Relaxed structures from a DFT study of Er on C's site in SiC (P63mc)

They can include metastable forms and reference structures, such as a clean host or a free molecule. Learned potentials proposed many of the starting structures, and made any amorphous part.

A periodic cell (C91ErSi92, atomic moments summing to 0.4 μB), relaxed in r2SCAN:
184
Lattice="1.5389 7.9964 10.0772 10.7724 7.9964 0 -9.2335 10.6619 0" pbc="T T T"
Si 3.082 5.343 0.003
Si 6.16 5.337 0.002
Si 4.616 8 0.002
Si 7.683 7.999 0.001
Si 0.005 10.664 0
Si -1.537 13.323 0
Si -0.003 15.982 0.002
C 9.158 10.714 1.834
C 3.089 15.892 1.837
C 1.603 2.733 1.886
C 0 5.395 1.861
C 3.095 5.364 1.888
C -4.575 7.977 1.86
C -1.531 8.014 1.883
C 1.55 8.015 1.884
C 4.62 8.007 1.887
C 7.684 7.999 1.886
C -6.071 10.685 1.888
C -3.047 10.667 1.884
C 0.015 10.667 1.885
C 3.087 10.665 1.885
C 6.165 10.653 1.887
C -4.585 13.349 1.884
C -1.533 13.325 1.885
C 1.546 13.325 1.886
C 4.639 13.285 1.88
C 7.676 13.353 1.877
C -3.067 16.002 1.888
C -0.001 15.977 1.886
Er 2.322 19.115 2.144
Si -1.562 4.512 2.505
Si 1.544 4.514 2.531
Si -3.062 7.114 2.506
Si 0.007 7.144 2.506
Si 3.088 7.132 2.515
Si 6.163 7.12 2.517
Si -4.557 9.749 2.531
Si -1.519 9.783 2.514
Si 1.552 9.783 2.514
Si 4.625 9.778 2.517
Si 7.698 9.757 2.516
Si -3.055 12.437 2.519
Si 0.008 12.444 2.511
Si 3.084 12.435 2.518
Si 6.17 12.42 2.518
Si 4.669 15.04 2.508
Si -4.603 15.13 2.519
Si -1.529 15.108 2.516
Si 1.531 15.105 2.516
Si -6.077 12.487 2.554
Si 0.022 17.778 2.557
Si 10.715 10.683 2.802
Si 3.826 17.265 2.801
C 1.55 4.462 4.427
C 0 7.116 4.4
C 3.077 7.116 4.409
C -4.598 9.775 4.429
C -1.531 9.777 4.407
C 1.542 9.778 4.407
C 4.617 9.776 4.415
C 7.697 9.763 4.417
C -6.146 12.446 4.434
C -3.074 12.437 4.412
C 0.002 12.444 4.404
C 3.078 12.437 4.414
C 6.159 12.432 4.414
C 9.213 12.449 4.411
C -4.61 15.107 4.41
C -1.545 15.095 4.411
C 1.534 15.108 4.416
C 4.619 15.082 4.418
C 7.693 15.106 4.401
C -3.093 17.772 4.414
C 3.096 17.765 4.424
C 1.546 20.454 4.421
C -0.07 17.729 4.483
Si -0.011 5.341 5.028
Si -1.542 7.996 5.022
Si 1.538 8.001 5.026
Si 4.611 8 5.038
Si -3.06 10.665 5.045
Si 0.006 10.671 5.025
Si 3.077 10.66 5.037
Si 6.157 10.657 5.037
Si -4.598 13.338 5.047
Si -1.537 13.327 5.034
Si 1.539 13.327 5.034
Si 4.619 13.308 5.046
Si 7.681 13.337 5.044
Si -6.137 16.005 5.038
Si -3.073 15.998 5.035
Si 6.159 15.986 5.04
Si 1.482 18.627 5.007
Si 9.199 10.671 5.07
Si -0.023 15.979 5.058
Si 3.069 15.958 5.072
Si -1.562 18.645 5.059
Si 4.646 18.671 5.081
Si 3.103 21.346 5.079
C 1.532 7.994 6.912
C -3.073 10.662 6.928
C 0 10.673 6.906
C 3.075 10.66 6.929
C 6.155 10.662 6.928
C -4.609 13.328 6.927
C -1.537 13.328 6.92
C 1.54 13.329 6.924
C 4.617 13.322 6.932
C 7.688 13.329 6.931
C 10.758 13.323 6.905
C -6.141 15.99 6.915
C -3.074 15.996 6.925
C 0.002 15.982 6.942
C 3.079 15.99 6.941
C 6.154 15.99 6.926
C 9.22 15.986 6.9
C -4.621 18.66 6.931
C -1.55 18.666 6.944
C 1.548 18.664 6.906
C 4.625 18.663 6.947
C -0.004 21.327 6.94
C 3.085 21.329 6.944
Si -0.025 8.892 7.509
Si 1.537 11.552 7.55
Si -7.699 16.86 7.512
Si 3.07 8.883 7.559
Si 4.616 11.548 7.559
Si -1.538 11.555 7.552
Si 7.688 11.555 7.566
Si -3.072 14.219 7.553
Si -0.001 14.212 7.562
Si 3.079 14.209 7.563
Si 6.154 14.216 7.563
Si 9.23 14.218 7.552
Si -4.612 16.884 7.554
Si -1.536 16.884 7.557
Si 1.535 16.883 7.556
Si 4.622 16.879 7.565
Si 7.694 16.879 7.555
Si -0.002 19.544 7.555
Si 3.079 19.548 7.564
Si 6.168 19.55 7.566
Si -3.082 19.551 7.566
Si 1.537 22.218 7.562
Si 4.629 22.214 7.561
C -1.543 11.559 9.44
C 1.536 11.558 9.449
C -3.078 14.216 9.441
C 3.083 14.22 9.449
C 9.236 14.217 9.448
C -1.536 16.887 9.447
C 1.541 16.887 9.448
C 7.686 16.88 9.447
C 10.709 16.903 9.371
C 0.005 19.545 9.447
C 4.626 22.202 9.446
C 3.066 24.813 9.375
C 3.068 8.882 9.466
C 4.621 11.556 9.454
C -0.005 14.22 9.45
C 6.157 14.219 9.454
C -4.613 16.88 9.452
C 4.617 16.883 9.452
C 3.081 19.546 9.453
C 6.162 19.543 9.452
C -3.075 19.554 9.459
C -1.537 22.216 9.455
C 1.536 22.204 9.451
Si 12.192 15.927 9.93
Si -0.01 10.661 10.045
Si 4.613 23.981 10.047
Si 3.078 10.68 10.058
Si -1.542 13.332 10.07
Si 1.537 13.347 10.068
Si -3.064 15.986 10.066
Si 0.001 15.998 10.073
Si 3.079 15.999 10.076
Si -4.605 18.654 10.06
Si -1.531 18.659 10.076
Si 4.622 18.659 10.076
Si 7.7 18.655 10.076
Si -3.074 21.33 10.075
Si 3.081 21.324 10.075
Si 6.164 21.316 10.072

A periodic cell (C91ErSi92, charge +2, atomic moments summing to 0.7 μB), relaxed in r2SCAN:
184
Lattice="1.5389 7.9964 10.0772 10.7724 7.9964 0 -9.2335 10.6619 0" pbc="T T T"
Si 1.535 2.679 0.007
Si -3.081 5.329 0.013
Si 0 5.331 0.014
Si 3.075 5.336 0.01
Si 6.136 5.32 0
Si -4.617 7.992 0.013
Si -1.541 7.991 0.019
Si 1.536 7.995 0.013
Si 4.602 7.993 0.009
Si -6.151 10.648 0.019
Si -3.08 10.658 0.021
Si 0.002 10.66 0.019
Si 3.079 10.663 0.014
Si 6.157 10.664 0.011
Si -4.622 13.327 0.017
Si -1.551 13.318 0.014
Si 1.543 13.328 0.014
Si 4.622 13.326 0.013
Er 1.028 18.369 1.104
C 1.58 2.691 1.891
C 0.002 5.322 1.901
C 3.088 5.344 1.898
C -4.625 7.998 1.895
C -1.541 7.991 1.905
C 1.538 7.997 1.902
C 4.611 8.002 1.897
C 7.697 7.98 1.883
C 9.244 10.629 1.879
C -6.116 10.675 1.901
C -3.066 10.659 1.902
C 0.007 10.664 1.905
C 3.081 10.667 1.902
C 6.168 10.654 1.897
C -4.604 13.332 1.899
C -1.54 13.321 1.897
C 1.536 13.343 1.898
C 4.619 13.329 1.896
C 7.692 13.32 1.893
C -3.078 15.992 1.887
C -0.013 16.002 1.888
C 3.058 16.012 1.886
Si -1.542 4.427 2.513
Si 1.555 4.452 2.52
Si -3.088 7.102 2.518
Si 0 7.105 2.52
Si 3.075 7.113 2.522
Si 6.137 7.101 2.513
Si -4.599 9.774 2.531
Si -1.534 9.773 2.521
Si 1.542 9.775 2.522
Si 4.621 9.779 2.521
Si 7.701 9.766 2.541
Si -6.132 12.447 2.532
Si -3.074 12.433 2.53
Si 0.002 12.445 2.523
Si 3.077 12.45 2.521
Si 6.156 12.435 2.527
Si -4.612 15.103 2.521
Si -1.554 15.087 2.523
Si 1.537 15.114 2.546
Si 4.61 15.11 2.525
Si 3.146 17.806 2.609
Si 1.613 20.475 2.604
Si -0.292 17.6 2.892
C 1.541 4.432 4.413
C -0.001 7.103 4.428
C 3.074 7.106 4.43
C -4.621 9.772 4.424
C -1.543 9.772 4.413
C 1.539 9.773 4.43
C 4.617 9.774 4.415
C 7.694 9.753 4.436
C -6.155 12.436 4.428
C -3.079 12.434 4.423
C -0.002 12.449 4.412
C 6.148 12.434 4.419
C 9.22 12.421 4.402
C 3.072 12.451 4.411
C -4.609 15.097 4.411
C -1.542 15.095 4.426
C 1.524 15.117 4.44
C 4.603 15.108 4.418
C 7.679 15.095 4.407
C -3.081 17.766 4.413
C 3.084 17.769 4.479
C 1.541 20.439 4.474
C -0.061 17.733 4.655
Si -0.014 5.308 5.003
Si -1.563 7.99 5.004
Si 1.539 7.997 5.014
Si 4.624 7.996 5.016
Si -3.083 10.66 5.042
Si -0.01 10.679 5.009
Si 3.083 10.681 5.012
Si 6.154 10.662 5.046
Si -4.614 13.321 5.046
Si -1.546 13.32 5.047
Si 1.534 13.331 5.045
Si 4.612 13.332 5.039
Si 7.685 13.32 5.031
Si -6.144 15.974 5.012
Si -3.079 15.987 5.045
Si 6.144 15.992 5.039
Si 9.227 10.656 5.059
Si -0.02 15.94 5.142
Si 3.074 15.991 5.068
Si -1.59 18.665 5.137
Si 1.539 18.655 5.087
Si 4.624 18.661 5.072
Si 3.087 21.32 5.065
C -3.082 10.66 6.932
C -0.011 10.7 6.891
C 3.091 10.706 6.897
C 6.153 10.663 6.937
C -4.61 13.318 6.936
C -1.543 13.332 6.938
C 1.537 13.329 6.936
C 4.615 13.339 6.929
C 7.685 13.321 6.921
C 10.741 13.292 6.885
C -6.125 15.961 6.893
C -3.076 15.993 6.934
C 6.141 15.992 6.929
C 9.19 15.978 6.885
C -4.577 18.65 6.902
C -0.012 21.313 6.943
C 3.083 21.319 6.948
C 1.544 7.998 7
C -0.003 15.968 6.999
C 3.072 15.991 6.95
C -1.553 18.663 6.995
C 1.539 18.656 6.969
C 4.618 18.66 6.953
Si -0.145 8.965 7.449
Si 3.234 8.978 7.467
Si 9.215 14.203 7.53
Si -7.696 16.713 7.453
Si 7.691 11.548 7.569
Si -1.559 11.566 7.559
Si 1.539 11.563 7.552
Si 4.634 11.579 7.565
Si -3.079 14.216 7.569
Si -0.003 14.2 7.595
Si 3.075 14.219 7.573
Si 6.15 14.22 7.56
Si -4.607 16.875 7.556
Si -1.544 16.874 7.596
Si 1.539 16.876 7.594
Si 4.608 16.882 7.575
Si 7.662 16.884 7.551
Si 0.001 19.542 7.593
Si 3.079 19.541 7.588
Si 6.155 19.543 7.576
Si -3.065 19.56 7.596
Si 1.528 22.181 7.561
Si 4.629 22.185 7.568
Si 1.58 8.019 8.902
C 10.728 16.899 9.323
C 3.072 24.83 9.329
C 3.108 8.902 9.39
C 1.54 11.546 9.447
C 9.215 14.204 9.425
C -4.62 16.884 9.449
C -1.538 11.546 9.453
C 4.614 11.553 9.459
C -3.078 14.215 9.46
C -0.001 14.204 9.479
C 3.074 14.213 9.466
C 6.151 14.216 9.455
C -1.544 16.877 9.479
C 1.537 16.879 9.481
C 4.612 16.882 9.468
C 7.68 16.883 9.452
C -3.089 19.547 9.479
C -0.003 19.543 9.478
C 3.08 19.55 9.477
C 6.16 19.547 9.468
C -1.546 22.207 9.46
C 1.533 22.199 9.458
C 4.62 22.213 9.46
Si 9.185 15.969 10.037
Si 1.495 23.958 10.042
Si 0.004 10.674 10.061
Si 4.632 23.985 10.068

A periodic cell (C91ErSi92, charge +5), relaxed in r2SCAN:
184
Lattice="1.5389 7.9964 10.0772 10.7724 7.9964 0 -9.2335 10.6619 0" pbc="T T T"
Si -3.077 5.322 0.009
Si -0.005 5.329 0.01
Si 3.063 5.332 0.004
Si -4.616 7.985 0.01
Si -1.543 7.988 0.016
Si 1.526 7.992 0.008
Si -6.139 10.648 0.004
Si -3.08 10.65 0.013
Si 0 10.654 0.017
Si 3.071 10.664 0.011
Si 6.149 10.671 0.009
Si -4.624 13.322 0.009
Si 1.542 13.322 0.013
Si 4.617 13.333 0.013
Er 0.824 18.247 1.247
C 1.593 2.678 1.888
C -0.001 5.309 1.901
C 3.08 5.337 1.898
C -4.631 7.994 1.894
C -1.546 7.986 1.903
C 1.525 7.993 1.901
C 4.569 8.015 1.881
C 7.671 7.954 1.881
C 9.278 10.542 1.885
C 6.165 10.65 1.896
C -6.112 10.686 1.892
C -3.069 10.653 1.896
C 0.004 10.659 1.903
C 3.07 10.674 1.901
C -4.599 13.329 1.895
C -1.544 13.282 1.878
C 4.603 13.348 1.897
C 7.699 13.295 1.893
C 1.527 13.354 1.898
C -3.1 15.98 1.879
C -0.051 16 1.885
C 2.997 16.089 1.888
Si -1.529 4.419 2.529
Si 1.551 4.458 2.529
Si -3.081 7.092 2.523
Si -0.009 7.102 2.525
Si 3.043 7.107 2.524
Si 6.024 7.093 2.495
Si -4.583 9.764 2.536
Si -1.535 9.766 2.525
Si 1.536 9.771 2.525
Si 4.605 9.794 2.521
Si -3.085 12.413 2.532
Si 0.008 12.427 2.527
Si 6.151 12.441 2.531
Si -6.111 12.454 2.543
Si 3.07 12.454 2.525
Si -1.617 14.997 2.506
Si -4.639 15.088 2.532
Si 4.611 15.123 2.538
Si 7.684 9.758 2.558
Si 1.517 15.108 2.563
Si 1.669 20.523 2.645
Si 3.224 17.829 2.65
Si -0.817 17.301 2.981
C 1.542 4.435 4.42
C -0.001 7.101 4.438
C 3.078 7.106 4.435
C -4.616 9.774 4.425
C -1.543 9.77 4.417
C 1.538 9.769 4.437
C 4.618 9.776 4.41
C 7.693 9.764 4.437
C -6.146 12.439 4.433
C -3.075 12.44 4.421
C -0.001 12.443 4.415
C 3.07 12.45 4.412
C 6.144 12.437 4.418
C 9.224 12.42 4.411
C -4.614 15.099 4.42
C -1.537 15.128 4.406
C 1.531 15.111 4.441
C 4.601 15.112 4.419
C 7.68 15.093 4.411
C -3.049 17.754 4.394
C -0.03 17.752 4.512
C 3.096 17.776 4.481
C 1.554 20.445 4.479
Si -0.011 5.311 5.014
Si -1.564 7.991 5.011
Si 1.535 7.998 5.017
Si 4.62 8.009 5.012
Si -3.077 10.66 5.047
Si -0.011 10.667 5.021
Si 3.079 10.681 5.015
Si 6.144 10.673 5.049
Si -1.537 13.305 5.048
Si 4.608 13.33 5.042
Si 7.679 13.321 5.033
Si -6.15 15.979 5.029
Si 6.148 15.992 5.043
Si 9.225 10.665 5.066
Si -4.608 13.323 5.059
Si 1.536 13.318 5.054
Si 0.018 15.941 5.14
Si -3.094 15.978 5.062
Si 3.08 15.983 5.076
Si -1.569 18.699 5.133
Si 1.556 18.663 5.071
Si 4.646 18.671 5.086
Si 3.108 21.33 5.08
C -3.084 10.663 6.936
C -0.012 10.685 6.913
C 3.088 10.701 6.9
C 6.152 10.66 6.934
C -4.613 13.322 6.943
C -1.542 13.335 6.932
C 1.534 13.325 6.938
C 4.61 13.336 6.928
C 7.678 13.316 6.921
C 10.739 13.293 6.905
C -6.14 15.97 6.917
C -3.08 15.991 6.936
C 3.068 15.989 6.947
C 6.136 15.991 6.93
C 9.188 15.977 6.904
C -4.572 18.645 6.893
C 1.532 18.648 6.942
C -0.011 21.308 6.941
C 1.542 7.995 7.038
C -0.007 15.979 6.981
C -1.543 18.652 6.975
C 4.619 18.66 6.956
C 3.083 21.319 6.953
Si -0.14 8.947 7.468
Si 3.233 8.975 7.463
Si 9.201 14.197 7.521
Si -7.709 16.73 7.472
Si 7.651 16.888 7.544
Si 7.687 11.544 7.561
Si -1.559 11.562 7.561
Si 1.538 11.559 7.556
Si 4.631 11.578 7.562
Si -3.081 14.211 7.573
Si -0.002 14.201 7.589
Si 3.072 14.215 7.573
Si 6.141 14.217 7.553
Si -4.61 16.874 7.559
Si -1.547 16.869 7.593
Si 1.539 16.875 7.591
Si 4.603 16.881 7.572
Si 0.004 19.536 7.584
Si 3.078 19.538 7.582
Si 6.153 19.546 7.582
Si -3.06 19.558 7.583
Si 1.527 22.174 7.553
Si 4.627 22.189 7.577
Si 1.593 8.026 8.943
C 3.113 8.899 9.398
C 9.195 14.194 9.425
C 7.66 16.887 9.449
C 10.745 16.853 9.406
C 3.042 24.866 9.409
C -1.533 11.533 9.46
C 1.539 11.535 9.453
C 4.614 11.549 9.458
C -3.077 14.21 9.463
C -0.003 14.204 9.472
C 3.067 14.21 9.465
C 6.139 14.214 9.453
C -4.626 16.884 9.452
C -1.548 16.873 9.473
C 1.531 16.878 9.474
C 4.599 16.885 9.462
C -3.084 19.543 9.467
C -0.004 19.531 9.466
C 3.072 19.55 9.471
C 6.153 19.552 9.473
C -1.548 22.199 9.455
C 1.527 22.184 9.452
C 4.609 22.226 9.471
Si 9.131 15.954 10.004
Si 1.454 23.923 10.009
Si 0.011 10.662 10.064
Si 3.079 10.677 10.074
Si 7.649 13.302 10.057
Si 6.114 15.989 10.065
Si -0.021 21.293 10.069
Si 4.626 23.997 10.07

A periodic cell (C91ErSi92, charge +4, atomic moments summing to 0.6 μB), relaxed in r2SCAN:
184
Lattice="1.5389 7.9964 10.0772 10.7724 7.9964 0 -9.2335 10.6619 0" pbc="T T T"
Si -3.076 5.323 0.007
Si 0.001 5.331 0.007
Si 3.072 5.333 0.004
Si -4.612 7.987 0.008
Si -1.539 7.988 0.014
Si 1.53 7.993 0.01
Si -6.138 10.65 0.004
Si -3.075 10.653 0.013
Si 0.003 10.657 0.017
Si 3.075 10.663 0.011
Si 6.152 10.669 0.007
Si -4.617 13.325 0.008
Si -1.555 13.304 0.002
Si 1.543 13.324 0.011
Si 4.618 13.334 0.009
Er 0.854 18.265 1.226
C 1.594 2.679 1.886
C 0.006 5.312 1.897
C 3.084 5.34 1.895
C -4.624 7.995 1.893
C -1.543 7.987 1.902
C 1.528 7.992 1.901
C 4.587 8.006 1.886
C 7.676 7.98 1.856
C 9.286 10.555 1.881
C -6.11 10.687 1.893
C -3.064 10.656 1.896
C 0.008 10.661 1.903
C 3.076 10.67 1.899
C 6.165 10.655 1.893
C -4.595 13.331 1.893
C -1.541 13.3 1.885
C 4.602 13.35 1.892
C 7.701 13.296 1.89
C 1.534 13.353 1.895
C -3.1 15.98 1.873
C -0.026 15.99 1.861
C 3.013 16.09 1.885
Si -1.524 4.42 2.521
Si 1.559 4.459 2.526
Si -3.079 7.091 2.52
Si -0.006 7.102 2.525
Si 3.058 7.111 2.525
Si 6.074 7.09 2.508
Si -4.58 9.767 2.534
Si -1.531 9.768 2.524
Si 1.54 9.77 2.525
Si 4.612 9.783 2.521
Si 7.691 9.761 2.544
Si -3.074 12.423 2.531
Si 0.005 12.436 2.525
Si 6.149 12.442 2.525
Si -6.106 12.457 2.538
Si 3.071 12.451 2.522
Si -1.594 15.04 2.517
Si -4.625 15.096 2.524
Si 1.525 15.115 2.55
Si 4.613 15.126 2.531
Si 3.22 17.834 2.647
Si 1.67 20.516 2.64
Si -0.726 17.354 2.935
C 1.545 4.433 4.416
C -0.001 7.101 4.436
C 3.076 7.106 4.434
C -4.614 9.775 4.423
C -1.54 9.772 4.416
C 1.54 9.772 4.435
C 4.618 9.775 4.411
C 7.696 9.761 4.428
C -6.144 12.439 4.428
C -3.074 12.437 4.422
C 0.002 12.447 4.415
C 6.145 12.436 4.414
C 9.225 12.417 4.405
C 3.072 12.452 4.409
C -4.608 15.099 4.414
C -1.535 15.1 4.42
C 1.531 15.117 4.433
C 4.602 15.114 4.415
C 7.68 15.094 4.408
C -3.073 17.767 4.409
C -0.023 17.756 4.538
C 3.098 17.778 4.479
C 1.558 20.444 4.475
Si -0.009 5.308 5.01
Si -1.562 7.992 5.008
Si 1.539 7.997 5.013
Si 4.622 8.002 5.019
Si -3.076 10.662 5.043
Si -0.007 10.674 5.017
Si 3.084 10.682 5.012
Si 6.149 10.667 5.042
Si 1.538 13.327 5.047
Si 4.611 13.332 5.037
Si 7.681 13.319 5.028
Si -6.143 15.979 5.022
Si 6.147 15.994 5.038
Si 9.226 10.658 5.06
Si -4.605 13.325 5.052
Si -1.539 13.313 5.052
Si 0.003 15.944 5.131
Si -3.081 15.984 5.051
Si 3.077 15.987 5.072
Si -1.575 18.684 5.125
Si 1.553 18.662 5.074
Si 4.645 18.672 5.084
Si 3.109 21.328 5.076
C -3.08 10.664 6.933
C -0.007 10.688 6.907
C 3.091 10.703 6.898
C 6.155 10.661 6.93
C -4.61 13.324 6.939
C -1.538 13.329 6.938
C 1.538 13.328 6.934
C 4.614 13.338 6.925
C 7.683 13.318 6.917
C 10.742 13.295 6.897
C -6.134 15.971 6.909
C -3.075 15.991 6.934
C 3.071 15.991 6.947
C 6.14 15.992 6.925
C 9.192 15.979 6.896
C -4.575 18.649 6.902
C 1.538 18.652 6.948
C -0.009 21.309 6.937
C 1.546 7.999 7.023
C -0.002 15.976 6.981
C -1.543 18.656 6.976
C 4.623 18.661 6.955
C 3.087 21.32 6.95
Si -0.133 8.949 7.461
Si 3.233 8.977 7.465
Si 9.207 14.2 7.522
Si -7.704 16.733 7.463
Si 7.657 16.888 7.541
Si 1.529 22.177 7.549
Si 7.69 11.546 7.56
Si -1.553 11.562 7.562
Si 1.542 11.563 7.553
Si 4.635 11.578 7.558
Si -3.075 14.212 7.57
Si 0.001 14.201 7.589
Si 3.076 14.216 7.571
Si 6.147 14.219 7.553
Si -4.604 16.875 7.556
Si -1.542 16.872 7.59
Si 1.54 16.877 7.589
Si 4.608 16.881 7.571
Si 0.004 19.538 7.582
Si 3.082 19.54 7.58
Si 6.159 19.549 7.577
Si -3.06 19.558 7.583
Si 4.631 22.193 7.572
Si 1.595 8.028 8.937
C 3.115 8.902 9.398
C 1.545 11.539 9.449
C 6.146 14.216 9.448
C 9.206 14.2 9.421
C 7.664 16.889 9.442
C 10.748 16.864 9.379
C 1.531 22.185 9.445
C 3.052 24.863 9.38
C -1.53 11.533 9.46
C 4.619 11.55 9.454
C -3.076 14.211 9.462
C 0.001 14.203 9.473
C 3.075 14.211 9.463
C -4.619 16.885 9.45
C -1.542 16.875 9.473
C 1.535 16.879 9.474
C 4.604 16.883 9.461
C -3.081 19.545 9.468
C 0 19.536 9.466
C 3.077 19.549 9.469
C 6.155 19.552 9.469
C -1.542 22.203 9.451
C 4.612 22.229 9.467
Si 9.146 15.965 10.004
Si 1.47 23.929 10.008
Si 0.017 10.663 10.059
Si 3.083 10.679 10.073
Si 7.659 13.307 10.065
Si 6.125 15.989 10.074
Si 4.628 24.003 10.064

A periodic cell (C47ErSi48, charge -1), relaxed in r2SCAN:
96
Lattice="0 0 10.0772 9.2335 5.3309 0 0 10.6619 0" pbc="T T T"
Si 1.496 2.663 0.009
Si 4.59 2.675 0.017
Si 3.039 5.334 0.025
Si 6.105 5.337 0.009
Si 4.603 7.977 0.004
Si 6.127 10.666 0.023
Si 9.202 10.673 0.017
Si 7.658 13.31 0.007
C 1.504 7.983 1.837
Er 0.892 10.909 1.784
C 1.521 2.684 1.921
C 4.6 2.691 1.895
C 3.06 5.327 1.9
C 6.149 5.33 1.886
C 4.664 7.951 1.854
C 7.581 8.12 1.862
C 3.217 10.673 1.892
C 6.139 10.705 1.897
C 9.226 10.69 1.895
C 7.664 13.32 1.885
Si 1.52 4.457 2.538
Si 4.609 4.464 2.518
Si 7.771 4.495 2.481
Si 3.108 7.107 2.528
Si 6.157 7.09 2.505
Si 4.676 9.72 2.55
Si 7.659 9.851 2.514
Si 6.136 12.46 2.517
Si 9.207 12.475 2.507
Si 3.108 1.797 2.563
Si 9.077 7.546 2.744
Si 2.375 9.265 2.885
C 3.052 1.792 4.449
C 4.595 4.444 4.412
C 7.644 4.437 4.428
C 1.523 4.461 4.436
C 3.075 7.076 4.44
C 6.154 7.113 4.412
C 1.541 9.793 4.447
C 7.672 9.809 4.415
C 6.126 12.448 4.412
C 9.216 12.46 4.41
C 4.634 9.782 4.455
C 9.202 7.194 4.553
Si 4.605 2.682 5.05
Si 6.134 5.324 5.027
Si 9.176 5.349 4.991
Si 4.611 7.99 5.047
Si 9.215 10.682 5.041
Si 7.656 13.345 5.021
Si 1.523 2.708 5.102
Si 3.068 5.319 5.063
Si 1.529 7.974 5.064
Si 7.649 8.053 5.087
Si 3.089 10.684 5.096
Si 6.148 10.688 5.059
C 4.586 2.674 6.938
C 3.049 5.318 6.948
C 6.102 5.331 6.906
C 9.197 5.329 6.9
C 1.529 7.983 6.921
C 4.592 7.995 6.937
C 7.648 8.035 6.943
C 6.127 10.678 6.942
C 9.206 10.669 6.933
C 7.645 13.312 6.897
C 1.519 2.669 6.976
C 3.056 10.67 6.964
Si 7.623 6.244 7.491
Si 9.193 14.177 7.478
Si 1.499 0.881 7.579
Si 3.054 3.554 7.595
Si 6.131 3.56 7.553
Si 1.515 6.21 7.572
Si 4.582 6.216 7.568
Si 3.056 8.882 7.562
Si 6.114 8.905 7.576
Si 9.204 8.896 7.572
Si 4.598 11.567 7.577
Si 7.666 11.554 7.57
C 7.559 6.271 9.347
C 9.179 14.111 9.32
C 1.486 0.863 9.462
C 3.046 3.547 9.484
C 6.128 3.559 9.451
C 1.508 6.216 9.457
C 4.567 6.208 9.452
C 3.058 8.876 9.451
C 6.112 8.904 9.453
C 9.202 8.889 9.466
C 7.659 11.54 9.457
C 4.597 11.566 9.461
Si 9.009 5.229 9.768
Si 1.499 8.005 10.054
Si 7.647 8.014 10.068
Si 3.089 10.643 10.066

A periodic cell (C47ErSi48, charge +1), relaxed in r2SCAN:
96
Lattice="0 0 10.0772 9.2335 5.3309 0 0 10.6619 0" pbc="T T T"
Si 1.527 2.69 0.004
Si 4.607 2.674 0.021
Si 3.073 5.33 0.023
Si 6.139 5.322 0.022
Si 4.626 7.98 0.007
Si 7.685 8.018 0.019
Si 6.156 10.66 0.028
Si 9.22 10.665 0.022
Si 7.663 13.32 0.028
Er 0.68 10.433 1.29
C 1.54 2.677 1.893
C 4.598 2.66 1.898
C 3.065 5.33 1.895
C 6.115 5.328 1.895
C 1.511 7.973 1.859
C 4.625 7.971 1.873
C 7.641 8.048 1.896
C 6.129 10.649 1.9
C 3.104 10.67 1.863
C 9.223 10.66 1.899
C 7.64 13.255 1.902
Si 3.066 1.786 2.532
Si 1.532 4.45 2.518
Si 4.594 4.439 2.521
Si 3.091 7.098 2.527
Si 6.146 7.094 2.515
Si 4.626 9.736 2.532
Si 7.666 9.8 2.523
Si 6.119 12.409 2.525
Si 9.197 12.433 2.527
Si 7.656 15.063 2.536
Si 9.157 7.21 2.608
Si 2.208 9.368 2.905
C 1.533 4.445 4.412
C 4.602 4.431 4.413
C 3.079 7.081 4.432
C 6.152 7.102 4.413
C 4.641 9.771 4.434
C 7.69 9.787 4.415
C 3.067 12.428 4.426
C 6.141 12.431 4.419
C 9.231 12.443 4.425
C 7.666 4.428 4.467
C 9.217 7.144 4.499
C 1.563 9.758 4.568
Si 1.537 2.687 5.039
Si 4.614 2.663 5.039
Si 3.074 5.312 5.046
Si 6.129 5.322 5.024
Si 9.206 5.338 4.996
Si 4.619 7.988 5.043
Si 7.67 8.026 5.04
Si 9.229 10.66 5.037
Si 7.673 13.315 5.032
Si 1.544 7.944 5.093
Si 3.127 10.67 5.091
Si 6.163 10.667 5.053
C 1.546 2.698 6.918
C 4.613 2.67 6.932
C 3.067 5.322 6.936
C 6.109 5.326 6.91
C 4.609 7.994 6.932
C 7.667 8.038 6.916
C 3.116 10.664 6.947
C 6.153 10.667 6.939
C 9.227 10.658 6.931
C 7.668 13.301 6.92
C 9.217 5.336 7.044
C 1.548 7.96 6.952
Si 1.642 0.958 7.489
Si 7.544 6.304 7.484
Si 9.218 14.089 7.502
Si 3.088 3.565 7.573
Si 6.144 3.554 7.565
Si 1.535 6.184 7.578
Si 4.586 6.219 7.569
Si 3.085 8.876 7.56
Si 6.132 8.907 7.573
Si 9.224 8.893 7.563
Si 7.688 11.531 7.575
Si 4.645 11.569 7.574
Si 9.164 5.366 9.027
C 1.563 0.912 9.365
C 7.628 6.261 9.396
C 3.085 8.877 9.445
C 9.216 14.201 9.402
C 3.073 3.555 9.461
C 6.149 3.558 9.459
C 1.529 6.208 9.464
C 4.605 6.212 9.455
C 6.148 8.894 9.458
C 9.225 8.887 9.456
C 7.691 11.549 9.462
C 4.634 11.568 9.46
Si 3.133 10.65 10.032
Si 1.552 7.978 10.052
